Relaxed structures from a DFT study of a free-standing (110) film of 8 cation layers cut from monoclinic (P21/c) Hf0.5Zr0.5O2; Hf and Zr in alternate planes, with 4 H2O taken up on each face per 38 Å² cell

They can include metastable forms, forms that only their symmetry keeps from distorting, and reference structures, such as a clean host or a free molecule. Many lattices were held, and may come from another functional. Learned potentials proposed many of the starting structures, and made any amorphous part.

A film (16 H, 8 Hf, 40 O and 8 Zr atoms), relaxed in r2SCAN+rVV10:
72
Lattice="5.2694 0 0 -0.8172 7.2492 0 0 0 31.6" pbc="T T F"
O 1.79 1.692 6.982
H 4.188 0.394 7.072
H 1.344 2.553 7.094
H 0.383 4.711 7.06
H 1.097 1.045 7.227
H 3.558 5.554 7.667
O 3.974 7.21 7.688
O 0.806 4.335 7.839
H 2.365 4.45 7.794
O 3.374 4.58 7.81
H 2.653 1.941 8.343
H 1.522 6.06 8.666
O 3.2 2.13 9.167
Zr 4.674 3.818 9.448
O 1.806 6.647 9.384
O 0.471 2.029 9.483
Hf 4.553 0.384 9.717
O 4.547 5.813 10.045
O 1.148 4.163 10.638
Zr 1.928 2.284 10.995
O 3.752 3.406 11.302
Hf 1.039 6.092 11.266
O 3.292 0.525 11.442
O 0.662 0.573 11.486
O -0.283 5.53 12.909
O 2.354 5.614 12.857
O 1.887 2.757 13.002
Zr 4.575 0.087 13.13
Hf 3.683 3.88 13.29
O 4.529 2.06 13.682
O 1.117 0.363 14.289
Zr 1.12 5.763 14.653
Hf 1.054 2.335 14.837
O -0.17 4.099 15.035
O 2.938 6.905 14.968
O 2.469 4.028 15.093
O 4.988 1.805 16.529
O 2.35 1.866 16.478
O 1.088 6.255 16.637
Zr 3.758 3.591 16.746
Hf 3.689 0.16 16.933
O 3.727 5.573 17.293
O 0.319 3.879 17.893
Zr 1.127 2.043 18.291
Hf 0.236 5.837 18.457
O 2.961 3.149 18.604
O 2.461 0.28 18.717
O 5.099 0.374 18.655
O 4.155 5.329 20.082
O 1.525 5.366 20.134
O 1.083 2.518 20.294
Zr 2.953 7.079 20.317
Hf 2.885 3.641 20.592
O 3.685 1.769 20.947
O 0.306 0.122 21.522
Zr 0.255 5.535 21.881
Hf 0.151 2.106 22.119
O 4.346 3.88 22.099
O 2.239 6.481 22.227
O 1.631 3.748 22.411
H 2.529 7.077 22.936
H 2.162 3.937 23.241
O 1.461 1.351 23.723
H 2.468 1.478 23.734
O 4.049 1.58 23.714
H 1.275 0.382 23.893
O 0.021 5.979 23.926
H 3.707 4.855 24.377
H 4.464 1.204 24.497
H 3.491 3.343 24.486
O 3.03 4.193 24.618
H 0.62 5.555 24.552

A film (16 H, 8 Hf, 40 O and 8 Zr atoms), relaxed in r2SCAN+rVV10:
72
Lattice="5.2694 0 0 -0.8172 7.2492 0 0 0 32.5" pbc="T T F"
O 1.778 1.66 6.977
H 4.178 0.361 7.067
H 1.331 2.521 7.093
H 0.372 4.67 7.055
H 1.087 1.012 7.22
H 3.546 5.52 7.661
O 3.961 7.174 7.683
O 0.794 4.294 7.834
H 2.355 4.414 7.788
O 3.364 4.545 7.803
H 2.64 1.906 8.338
H 1.51 6.022 8.662
O 3.185 2.094 9.162
Zr 4.66 3.782 9.444
O 1.794 6.608 9.382
O 0.456 1.993 9.478
Hf 4.537 0.348 9.713
O 4.534 5.778 10.039
O 1.131 4.126 10.635
Zr 1.911 2.248 10.991
O 3.735 3.371 11.298
Hf 1.022 6.056 11.263
O 3.275 0.488 11.439
O 0.644 0.536 11.483
O -0.301 5.492 12.907
O 2.335 5.576 12.856
O 1.868 2.718 13
Zr 4.555 0.049 13.128
Hf 3.664 3.842 13.287
O 4.51 2.021 13.679
O 1.097 0.324 14.289
Zr 1.099 5.723 14.653
Hf 1.033 2.296 14.837
O -0.192 4.06 15.035
O 2.918 6.867 14.967
O 2.448 3.988 15.092
O 2.326 1.827 16.482
O 4.965 1.767 16.529
O 1.067 6.214 16.637
Zr 3.734 3.55 16.747
Hf 3.667 0.122 16.933
O 3.702 5.533 17.298
O 0.296 3.839 17.895
Zr 1.102 2.005 18.3
Hf 0.215 5.798 18.456
O 2.937 3.108 18.608
O 2.438 0.241 18.719
O 5.076 0.332 18.653
O 1.505 5.321 20.131
O 4.136 5.279 20.09
O 1.054 2.489 20.304
Zr 2.929 7.033 20.318
Hf 2.869 3.596 20.596
O 3.667 1.732 20.94
O 0.29 0.083 21.498
Zr 0.231 5.494 21.875
Hf 0.114 2.057 22.131
O 4.319 3.848 22.139
O 2.196 6.458 22.221
O 1.626 3.691 22.41
H 2.515 7.062 22.923
H 2.144 3.906 23.215
O 3.995 1.382 23.636
H 2.44 1.446 23.72
O 1.422 1.342 23.757
H 1.243 0.373 23.928
O 0.143 5.933 23.946
H 4.578 5.642 24.345
H 4.379 1.22 24.501
H 1.637 5.319 24.611
O 2.519 4.892 24.764
H 2.393 4.316 25.523

A film (16 H, 8 Hf, 40 O and 8 Zr atoms), relaxed in r2SCAN+rVV10:
72
Lattice="5.2694 0 0 -0.8172 7.2492 0 0 0 32.5" pbc="T T F"
H 2.227 2.042 7.024
O 1.663 1.852 7.78
H 0.345 4.728 7.936
H 1.247 2.715 8.031
H 0.173 0.37 8.098
H 3.58 5.562 8.499
O 3.917 7.155 8.565
O 0.788 4.298 8.674
H 2.382 4.466 8.652
O 3.384 4.581 8.65
H 2.659 1.937 9.21
H 1.52 6.092 9.491
O 3.188 2.12 10.027
O 1.812 6.625 10.243
O 0.468 2.007 10.316
Zr 4.663 3.802 10.322
Hf 4.557 0.361 10.556
O 4.536 5.776 10.941
O 1.149 4.134 11.489
Zr 1.917 2.251 11.855
Hf 1.037 6.064 12.124
O 3.752 3.363 12.164
O 3.282 0.495 12.303
O 0.654 0.551 12.336
O 2.35 5.58 13.715
O -0.286 5.499 13.77
O 1.876 2.732 13.859
Zr 4.566 0.056 13.981
Hf 3.678 3.85 14.152
O 4.52 2.027 14.543
O 1.113 0.333 15.143
Zr 1.114 5.731 15.512
Hf 1.046 2.302 15.696
O 2.932 6.874 15.825
O -0.178 4.067 15.896
O 2.462 3.995 15.953
O 2.342 1.834 17.34
O 4.981 1.773 17.39
O 1.08 6.223 17.496
Zr 3.75 3.557 17.608
Hf 3.681 0.127 17.791
O 3.718 5.541 18.155
O 0.312 3.846 18.756
Zr 1.118 2.011 19.156
Hf 0.229 5.805 19.318
O 5.09 0.341 19.516
O 2.953 3.116 19.468
O 2.453 0.246 19.579
O 4.147 5.296 20.945
O 1.517 5.332 20.995
O 1.074 2.485 21.158
Zr 2.946 7.045 21.179
Hf 2.877 3.607 21.457
O 3.677 1.735 21.811
O 0.298 0.089 22.387
Zr 0.248 5.5 22.742
Hf 0.143 2.071 22.985
O 4.339 3.846 22.962
O 2.231 6.447 23.088
O 1.623 3.713 23.276
H 2.521 7.042 23.799
H 2.155 3.905 24.106
O 1.451 1.316 24.593
H 2.458 1.444 24.603
O 4.041 1.551 24.582
H 1.266 0.346 24.759
O 0.014 5.945 24.788
H 3.699 4.823 25.236
H 3.485 3.31 25.344
H 4.458 1.175 25.363
H 0.612 5.518 25.413
O 3.023 4.159 25.476
